Relaxed surfaces of Ca2B6O11 (P4bm)

Miller indices refer to the conventional cell with roughly a = 8.8 Å, c = 4.2 Å. A slab's termination, or an adsorbate's site, needn't be the most stable one. Unless it was free, the lattice is the bulk crystal's, which may come from another functional.

A (210) slab (36 B, 12 Ca and 66 O atoms), relaxed in r2SCAN with the first 41 atoms held:
114
Lattice="4.2366 0 0 0 19.7447 0 0 0 26.6989" pbc="T T F"
O 2.605 17.169 11.291
Ca 0.173 9.689 11.459
O 2.605 14.708 11.577
O 0.806 7.511 11.971
Ca 0.173 18.489 11.995
O 2.605 3.725 12.132
B 2.224 16.027 12.08
O 2.605 0.224 12.224
O 0.38 11.847 12.178
B 2.224 7.667 12.276
Ca 0.173 5.204 12.361
O 0.806 16.182 12.385
O 2.605 8.985 12.78
Ca 0.173 14.004 12.897
O 2.605 6.525 13.065
B 2.224 0.664 13.541
B 2.224 3.337 13.489
B 0.226 11.386 13.559
O 2.977 16.027 13.571
O 0.806 0.357 13.691
B 0.226 16.389 13.692
O 0.806 3.488 13.796
O 0.806 10.079 13.766
O 2.605 2.021 13.929
B 2.224 9.775 13.922
O 2.977 11.266 13.921
O 0.38 17.77 14.153
O 2.977 4.53 14.384
B 2.224 6.021 14.384
O 2.605 13.775 14.376
O 0.806 5.717 14.539
O 0.806 12.308 14.509
O 0.806 15.439 14.614
B 0.226 19.151 14.613
B 0.226 4.409 14.746
O 2.977 19.514 14.734
B 2.224 12.458 14.816
B 2.224 15.132 14.764
O 2.605 9.271 15.24
Ca 0.173 1.791 15.408
O 2.605 6.811 15.526
O 1.099 15.403 7.63
O 2.627 2.814 7.686
Ca 0.302 17.464 7.714
O 2.038 7.647 7.914
O 1.943 12.008 7.975
Ca 4.108 6.768 8.051
O 1.137 4.577 8.234
O 0.309 19.62 8.188
B 2.413 3.965 8.303
Ca 4.121 13.099 8.269
Ca 0.411 2.065 8.519
B 2.065 15.59 8.54
O 2.559 16.963 8.748
B 1.715 8.562 8.861
O 2.286 9.819 8.918
B 1.678 11.084 8.905
O 3.262 4.595 9.201
O 2.684 14.598 9.211
B 0.447 4.702 9.546
B 0.258 19.308 9.542
O 0.566 8.313 9.641
O 0.621 11.253 9.832
O 0.806 17.963 9.876
B 2.239 17.756 10.018
O 2.953 19.157 10.01
O 0.599 5.962 10.187
O 0.926 3.571 10.416
O 0.828 0.49 10.506
O 2.667 1.929 10.489
O 3.031 12.592 10.493
O 0.873 13.579 10.468
B 2.296 13.843 10.473
B 0.152 7.288 10.707
B 2.243 0.569 10.846
B 0.183 12.352 10.754
O 2.995 7.534 10.928
B 2.095 3.077 10.994
B 2.038 8.11 15.768
O 0.819 19.292 15.896
Ca 0.191 10.53 16.031
O 0.309 3.963 16.095
O 2.605 12.029 16.142
O 2.583 15.538 16.131
B 2.247 19.457 16.146
Ca 0.228 17.015 16.368
O 0.967 8.241 16.538
O 2.383 1.08 16.725
Ca 0.462 6.051 16.843
O 2.734 18.412 16.967
B 2.149 14.996 17.395
B 2.345 12.364 17.559
O 0.954 12.047 17.809
O 2.5 13.803 17.847
B 2.209 1.097 18.119
O 1.293 15.897 18.092
O 3.114 11.398 18.421
B 0.201 11.191 18.526
O 0.344 18.092 18.456
B 3.173 18.553 18.454
O 1.257 2.033 18.584
B 0.742 3.27 18.659
O 1.479 4.449 18.663
O 3.4 8.339 18.718
B 1.338 17.193 18.716
B 2.814 4.626 18.8
O 3.187 5.981 18.772
O 2.848 0.191 18.871
O 3.63 3.538 18.87
B 2.613 7.273 18.932
B 0.485 8.66 18.926
O 0.799 9.969 18.989
O 1.295 7.511 19.169
O 2.492 17.577 19.267

A (110) slab (24 B, 8 Ca and 44 O atoms), relaxed in r2SCAN with the first 30 atoms held:
76
Lattice="4.2366 0 0 0 12.4877 0 0 0 26.3128" pbc="T T F"
O 0.806 7.3 11.209
O 0.806 11.431 11.209
B 2.224 7.056 11.449
B 2.224 11.675 11.449
O 2.605 0.597 11.51
B 0.226 3.122 11.49
O 2.605 5.646 11.51
O 2.977 3.122 11.872
O 0.806 1.947 12.1
O 0.806 4.297 12.1
B 2.224 1.707 12.344
B 2.224 4.536 12.344
Ca 0.173 9.366 12.309
O 2.605 7.89 12.559
O 2.605 10.841 12.559
O 2.605 1.646 13.754
O 2.605 4.597 13.754
Ca 0.173 3.122 14.004
B 2.224 7.951 13.969
B 2.224 10.78 13.969
O 0.806 8.191 14.213
O 0.806 10.54 14.213
O 2.977 9.366 14.441
O 2.605 6.841 14.803
B 0.226 9.366 14.822
O 2.605 11.89 14.803
B 2.224 0.813 14.864
B 2.224 5.431 14.864
O 0.806 1.056 15.104
O 0.806 5.187 15.104
Ca 0.407 9.5 7.495
O 2.664 10.698 7.609
O 2.834 8.048 7.657
O 0.749 4.08 7.857
O 0.746 1.747 8.034
B 2.092 1.629 8.146
O 2.857 2.872 8.089
B 2.085 4.167 8.188
O 2.683 0.507 8.501
B 0.133 2.968 8.475
B 2.249 11.484 8.605
O 2.629 5.181 8.75
B 2.296 7.624 8.75
O 0.907 7.411 8.865
O 0.811 11.433 8.872
Ca 0.285 5.404 9.945
O 0.288 3.079 9.976
B 0.26 7.966 10.028
O 0.403 9.383 10.014
B 0.217 10.806 10.027
Ca 0.145 0.784 10.129
O 3.004 7.563 10.061
O 2.981 11.192 10.105
O 2.981 4.948 16.208
Ca 0.145 7.028 16.184
O 3.004 1.32 16.252
B 0.26 1.723 16.285
O 0.403 3.139 16.298
B 0.217 4.562 16.286
O 0.288 9.323 16.337
Ca 0.285 11.648 16.368
O 0.907 1.168 17.448
O 0.811 5.189 17.441
B 2.296 1.38 17.563
O 2.629 11.425 17.563
B 2.249 5.24 17.708
O 2.683 6.751 17.812
B 0.133 9.211 17.838
B 2.085 10.41 18.124
B 2.092 7.873 18.167
O 2.857 9.116 18.224
O 0.746 7.991 18.279
O 0.749 10.324 18.456
O 2.834 1.805 18.656
O 2.664 4.454 18.704
Ca 0.407 3.256 18.818

A (111) slab (36 B, 12 Ca and 66 O atoms), relaxed in r2SCAN with the first 42 atoms held:
114
Lattice="9.7939 0 0 1.8327 9.6209 0 0 0 25.1421" pbc="T T F"
O 5.502 0.5 10.621
Ca 5.356 8.484 10.609
O 9.678 2.432 11.016
O 8.18 4.242 11.016
Ca 10.417 4.568 11.561
O 3.864 4.865 11.652
O 1.521 7.696 11.652
B 5.393 5.517 11.823
B 2.448 9.075 11.823
B 5.103 0.17 12.064
O 9.384 0.437 12.173
O 3.714 0.546 12.202
O 6.165 4.326 12.173
O 7.044 8.357 12.202
B 9.373 1.868 12.325
B 7.57 4.048 12.325
O 7.845 2.439 12.684
O 2.367 3.33 12.702
O 9.527 6.513 12.702
Ca 4.604 2.709 12.838
O 5.404 6.608 12.762
Ca 9.336 8.826 12.838
O 3.522 8.882 12.762
B 2.978 4.627 12.881
B 10.916 6.87 12.881
O 5.964 0.883 13.009
O 1.983 5.693 13.009
B 2.793 0.095 13.238
B 6.429 7.536 13.238
O 10.146 2.428 13.433
O 8.265 4.702 13.433
B 6.959 1.706 13.699
B 1.756 2.508 13.74
B 8.606 6.066 13.74
O 2.451 1.253 14.022
O 3.865 4.569 14.021
O 7.503 6.984 14.022
O 11.025 7.752 14.021
Ca 3.523 6.967 14.114
O 5.502 8.605 14.126
O 7.845 0.915 14.522
O 6.348 2.725 14.522
O 2.496 3.814 7.429
O 9.826 5.473 7.368
Ca 2.033 5.842 8.104
B 9.051 4.947 8.249
O 5.685 6.647 8.339
O 3.599 9.144 8.316
O 1.671 1.831 8.4
O 7.705 5.446 8.44
B 7.056 6.654 8.439
B 2.183 3.166 8.488
O 7.33 0.096 8.588
B 2.41 0.712 8.612
O 7.678 7.869 8.591
O 5.642 1.824 8.656
B 6.85 1.314 9.017
O 9.292 3.738 8.997
Ca 9.554 0.813 9.092
O 1.631 8.078 9.136
O 3.61 0.716 9.237
O 4.267 4.838 9.196
B 8.708 8.517 9.194
Ca 6.311 3.976 9.428
B 4.809 6.171 9.405
B 3.023 8.315 9.39
O 7.713 2.131 9.71
O 3.738 7.106 9.685
B 4.727 1.484 9.765
O 2.335 3.649 9.852
O 10.609 6.046 10.038
B 8.737 3.183 10.186
B 3.666 3.971 10.183
B 10.641 7.384 10.211
O 9.347 8.114 10.323
O 4.47 2.757 10.494
O 5.746 6.057 10.558
O 3.061 9.287 10.551
Ca 8.779 3.246 15.121
O 1.984 3.365 15.111
O 9.474 6.153 15.075
B 3.385 3.966 15.259
B 10.392 7.338 15.263
B 8.087 0.167 15.646
O 4.249 2.74 15.618
B 5.063 8.193 15.57
B 5.608 2.941 15.66
O 9.491 8.482 15.746
O 5.212 6.783 15.783
O 3.74 8.64 15.872
O 1.659 7.089 16.226
Ca 2.359 1.36 16.309
O 3.509 4.932 16.321
Ca 7.568 6.613 16.283
O 8.972 0.798 16.504
O 6.111 8.916 16.544
B 5.242 0.141 16.586
O 6.289 3.627 16.618
O 6.137 0.97 16.734
B 4.39 6.016 16.887
B 2.771 7.848 16.907
Ca 1.383 4.959 17.102
O 8.791 4.693 17.163
O 3.557 6.904 17.596
B 9.546 0.365 17.719
O 1.332 2.702 17.805
B 6.191 4.411 17.751
O 5.438 5.514 17.784
O 2.288 8.863 17.814
B 8.425 4.148 18.367
B 10.056 2.508 18.594
O 9.48 1.261 18.749
O 7.106 4.173 18.751
O 9.381 3.582 19.183

A (201) slab (48 B, 16 Ca and 88 O atoms), relaxed in r2SCAN with the first 58 atoms held:
152
Lattice="8.8301 0 0 0 12.238 0 0 0 27.4023" pbc="T T F"
B 5.444 5.28 11.451
B 7.801 11.399 11.451
O 6.706 5.971 11.594
O 6.539 12.09 11.594
B 2.633 1.744 11.742
B 1.782 7.863 11.742
O 1.299 2.747 11.824
Ca 2.807 4.826 11.814
O 3.116 8.866 11.824
Ca 1.608 10.945 11.814
O 6.002 2.087 11.942
O 7.244 8.206 11.942
B 6.197 0.831 12.618
Ca 7.222 3.961 12.644
O 0.63 4.893 12.628
B 7.048 6.95 12.618
Ca 6.023 10.08 12.644
O 3.785 11.012 12.628
O 5.045 4.772 12.744
O 8.2 10.891 12.744
O 2.828 1.016 12.969
O 1.587 7.135 12.969
B 1.029 3.58 13.083
B 3.386 9.699 13.083
B 3.782 0.002 13.414
B 0.633 6.121 13.414
O 5.157 0.407 13.554
O 7.531 0.872 13.624
O 8.088 6.526 13.554
O 5.715 6.991 13.624
O 2.291 3.694 13.778
O 2.124 9.813 13.778
O 0 2.944 13.907
O 4.415 9.063 13.907
B 5.048 5.507 14.003
B 8.197 11.626 14.003
O 3.673 5.63 14.414
O 0.742 11.749 14.414
B 7.801 2.095 14.508
B 5.444 8.213 14.508
O 6.539 2.785 14.651
O 6.706 8.904 14.651
B 2.633 4.677 14.799
B 1.782 10.796 14.799
Ca 1.608 1.641 14.871
O 1.299 5.68 14.881
Ca 2.807 7.759 14.871
O 3.116 11.799 14.881
O 6.002 5.02 14.999
O 7.244 11.139 14.999
Ca 6.023 0.775 15.701
O 3.785 1.707 15.685
B 6.197 3.764 15.675
Ca 7.222 6.894 15.701
O 0.63 7.826 15.685
B 7.048 9.883 15.675
O 8.2 1.586 15.801
O 5.045 7.705 15.801
O 4.467 3.074 7.476
O 8.778 9.193 7.476
O 5.801 1.046 7.604
O 7.444 7.165 7.604
B 5.57 2.48 7.831
B 7.676 8.599 7.831
O 0.593 5.878 8.202
B 8.031 6.092 8.246
O 3.822 11.997 8.202
B 5.214 12.211 8.246
O 6.678 3.031 8.512
O 6.567 9.15 8.512
Ca 3.016 2.113 8.699
Ca 1.399 8.232 8.699
B 1.608 5.278 8.925
O 7.155 5.303 8.916
O 2.849 5.88 8.872
B 2.807 11.397 8.925
O 6.091 11.422 8.916
O 1.566 11.999 8.872
O 0.669 1.907 9.449
O 3.746 8.026 9.449
B 6.871 4.035 9.542
B 6.374 10.154 9.542
Ca 7.186 1.135 9.606
Ca 6.059 7.254 9.606
O 1.51 4.11 9.671
O 2.905 10.229 9.671
O 4.928 1.561 9.897
O 8.318 7.68 9.897
B 1.111 0.613 9.982
B 3.304 6.732 9.982
B 0.525 3.138 10.167
B 3.89 9.257 10.167
O 8.051 3.533 10.435
O 5.194 9.652 10.435
O 5.737 4.153 10.519
O 7.508 10.272 10.519
O 2.347 0.796 10.728
O 2.068 6.915 10.728
O 0.038 0.046 10.857
O 4.378 6.165 10.857
B 4.922 2.254 11.018
B 8.323 8.373 11.018
O 3.661 2.711 11.46
O 0.754 8.83 11.46
O 2.924 3.936 16.016
O 1.491 10.055 16.016
B 3.903 3.002 16.127
B 0.512 9.121 16.127
B 3.346 0.321 16.207
B 1.069 6.44 16.207
O 5.184 3.323 16.602
O 8.061 9.441 16.602
O 7.583 3.747 16.69
O 5.662 9.866 16.69
O 2.144 0.542 16.944
O 2.271 6.661 16.944
B 8.273 2.382 17.004
O 0.022 5.879 17.039
B 4.972 8.501 17.004
O 4.393 11.998 17.039
O 6.495 5.674 17.46
O 6.75 11.793 17.46
O 0.731 2.424 17.555
B 7.854 4.946 17.577
O 3.684 8.543 17.555
B 5.391 11.065 17.577
B 1.702 1.483 18
B 2.713 7.602 18
O 7.277 1.757 18.07
O 5.968 7.876 18.07
B 7.27 0.426 18.351
B 5.975 6.545 18.351
O 2.874 2.175 18.638
O 1.541 8.294 18.638
Ca 6.078 3.587 18.774
Ca 7.167 9.706 18.774
O 8.005 4.629 18.91
O 5.24 10.748 18.91
O 1.261 0.437 19.118
O 3.155 6.556 19.118
Ca 1.014 5.706 19.219
Ca 3.401 11.825 19.219
O 3.926 4.228 19.291
B 4.082 5.613 19.313
O 0.489 10.347 19.291
B 0.333 11.732 19.313
B 2.722 3.38 19.352
B 1.693 9.499 19.352
O 5.425 5.973 19.492
O 7.821 12.092 19.492
O 1.73 3.828 20.052
O 2.685 9.947 20.052
